Relaxed crystal structures

MnTh2N3 (Immm), relaxed in r2SCAN:
{"group": "Immm", "cell": {"a": 3.805, "b": 3.561, "c": 12.781}, "sites": [["Th", "4i", 0, 0, 0.3546], ["Mn", "2a", 0, 0, 0], ["N", "4i", 0, 0, 0.1633], ["N", "2b", 0.5, 0, 0]]}

CrTh2N3 (Immm), relaxed in r2SCAN:
{"group": "Immm", "cell": {"a": 3.886, "b": 3.53, "c": 12.808}, "sites": [["Th", "4i", 0, 0, 0.3563], ["Cr", "2a", 0, 0, 0], ["N", "4i", 0, 0, 0.1666], ["N", "2b", 0.5, 0, 0]]}

CrTaN (P4/nmm), relaxed in r2SCAN:
{"group": "P4/nmm", "origin": 2, "cell": {"a": 3.002, "c": 7.396}, "sites": [["Cr", "2c", 0.25, 0.25, 0.0871], ["Ta", "2c", 0.25, 0.25, 0.6795], ["N", "2c", 0.25, 0.25, 0.3674]]}

CrNbN (P4/nmm), relaxed in r2SCAN:
{"group": "P4/nmm", "origin": 2, "cell": {"a": 3.027, "c": 7.404}, "sites": [["Cr", "2c", 0.25, 0.25, 0.0894], ["Nb", "2c", 0.25, 0.25, 0.6746], ["N", "2c", 0.25, 0.25, 0.3636]]}

MnNbN (P4/nmm), relaxed in r2SCAN:
{"group": "P4/nmm", "origin": 2, "cell": {"a": 3.086, "c": 7.367}, "sites": [["Mn", "2c", 0.25, 0.25, 0.094], ["Nb", "2c", 0.25, 0.25, 0.6689], ["N", "2c", 0.25, 0.25, 0.3634]]}

MnNbN (P4/nmm), relaxed in PBEsol:
{"group": "P4/nmm", "origin": 2, "cell": {"a": 3.002, "c": 7.172}, "sites": [["Mn", "2c", 0.25, 0.25, 0.0891], ["Nb", "2c", 0.25, 0.25, 0.6738], ["N", "2c", 0.25, 0.25, 0.3599]]}

MnV5N3 (Cm), relaxed in r2SCAN:
{"group": "Cm", "cell": {"a": 4.881, "b": 8.482, "c": 4.514, "beta": 89.67}, "sites": [["Mn", "2a", 0.333, 0, 0.25], ["V", "4b", 0.8312, 0.1695, 0.255], ["V", "2a", 0.6687, 0, 0.7518], ["V", "4b", 0.1712, 0.1684, 0.7691], ["N", "2a", -0.0008, 0, 0.0127], ["N", "4b", -0.001, 0.3305, 0.5084]]}

MnHfN (P21/m), relaxed in r2SCAN:
{"group": "P2_1/m", "cell": {"a": 6.377, "b": 3.179, "c": 7.427, "beta": 90.58}, "sites": [["Mn", "2e", 0.1078, 0.25, 0.084], ["Mn", "2e", 0.6315, 0.25, 0.0807], ["Hf", "2e", 0.1292, 0.25, 0.6602], ["Hf", "2e", 0.626, 0.25, 0.6688], ["N", "2e", 0.1232, 0.25, 0.3616], ["N", "2e", 0.6232, 0.25, 0.365]]}

Mn2Ti7Nb2N9 (I4/mmm), relaxed in r2SCAN:
{"group": "I4/mmm", "cell": {"a": 3.03, "c": 44.108}, "sites": [["Mn", "4e", 0, 0, 0.2344], ["Nb", "4e", 0, 0, 0.3058], ["Ti", "2b", 0, 0, 0.5], ["Ti", "4e", 0, 0, 0.0482], ["Ti", "4e", 0, 0, 0.4054], ["Ti", "4e", 0, 0, 0.142], ["N", "2a", 0, 0, 0], ["N", "4e", 0, 0, 0.4527], ["N", "4e", 0, 0, 0.0956], ["N", "4e", 0, 0, 0.3564], ["N", "4e", 0, 0, 0.1905]]}

MnThN3 (Pm-3m), relaxed in PBEsol:
{"group": "Pm-3m", "cell": {"a": 3.763}, "sites": [["Th", "1a", 0, 0, 0], ["Mn", "1b", 0.5, 0.5, 0.5], ["N", "3c", 0, 0.5, 0.5]]}

CrTh2N4 (I4/mmm), relaxed in r2SCAN:
{"group": "I4/mmm", "cell": {"a": 3.809, "c": 12.578}, "sites": [["Th", "4e", 0, 0, 0.3596], ["Cr", "2a", 0, 0, 0], ["N", "4e", 0, 0, 0.1729], ["N", "4c", 0, 0.5, 0]]}

MnTh2N4 (I4/mmm), relaxed in r2SCAN:
{"group": "I4/mmm", "cell": {"a": 3.81, "c": 12.493}, "sites": [["Th", "4e", 0, 0, 0.3607], ["Mn", "2a", 0, 0, 0], ["N", "4e", 0, 0, 0.1713], ["N", "4c", 0, 0.5, 0]]}

LaCr2Th2N6 (I4/mmm), relaxed in PBEsol:
{"group": "I4/mmm", "cell": {"a": 3.777, "c": 19.665}, "sites": [["La", "2a", 0, 0, 0], ["Th", "4e", 0, 0, 0.1799], ["Cr", "4e", 0, 0, 0.5984], ["N", "8g", 0, 0.5, 0.0915], ["N", "4e", 0, 0, 0.7002]]}

La3Mn2N6 (I4/mmm), relaxed in PBEsol:
{"group": "I4/mmm", "cell": {"a": 3.801, "c": 19.803}, "sites": [["La", "2a", 0, 0, 0], ["La", "4e", 0, 0, 0.1792], ["Mn", "4e", 0, 0, 0.6026], ["N", "8g", 0, 0.5, 0.0866], ["N", "4e", 0, 0, 0.6938]]}

Cr3Th4N8 (I4/mmm), relaxed in PBEsol:
{"group": "I4/mmm", "cell": {"a": 3.81, "c": 26.083}, "sites": [["Th", "4e", 0, 0, 0.4344], ["Th", "4e", 0, 0, 0.3018], ["Cr", "2a", 0, 0, 0], ["Cr", "4e", 0, 0, 0.1348], ["N", "4c", 0, 0.5, 0], ["N", "8g", 0, 0.5, 0.1298], ["N", "4e", 0, 0, 0.2126]]}

CrThN2 (P4/mmm), relaxed in r2SCAN:
{"group": "P4/mmm", "cell": {"a": 3.945, "c": 3.382}, "sites": [["Cr", "1a", 0, 0, 0], ["Th", "1d", 0.5, 0.5, 0.5], ["N", "2f", 0, 0.5, 0]]}

FeThN2 (P4/mmm), relaxed in r2SCAN:
{"group": "P4/mmm", "cell": {"a": 3.887, "c": 3.412}, "sites": [["Fe", "1a", 0, 0, 0], ["Th", "1d", 0.5, 0.5, 0.5], ["N", "2f", 0, 0.5, 0]]}
